Relaxed surfaces of BiSiSe3 (R-3)

Miller indices refer to the conventional cell with roughly a = 6.7 Å, c = 19.8 Å. A slab's termination, or an adsorbate's site, needn't be the most stable one. Unless it was free, the lattice is the bulk crystal's, which may come from another functional.

A (0001) slab (4 Bi, 12 Se and 4 Si atoms), relaxed in r2SCAN+rVV10:
20
Lattice="6.7973 0 0 -3.3986 5.8866 0 0 0 25.0341" pbc="T T F"
Se -1.079 1.88 7.217
Se 2.31 4.012 7.217
Se -1.231 5.881 7.217
Si 0 0 7.946
Bi 3.399 1.962 9.076
Bi 0 3.924 9.084
Si 0 0 10.239
Se 4.622 0.007 10.952
Se 1.094 1.88 10.952
Se 4.48 3.999 10.952
Se -1.094 2.044 14.082
Se 2.175 3.917 14.082
Se -1.081 5.812 14.082
Si 0 3.924 14.796
Bi 0 0 15.951
Bi 3.399 1.962 15.958
Si 0 3.924 17.088
Se 1.079 2.044 17.817
Se -2.168 3.93 17.817
Se 1.089 5.799 17.817
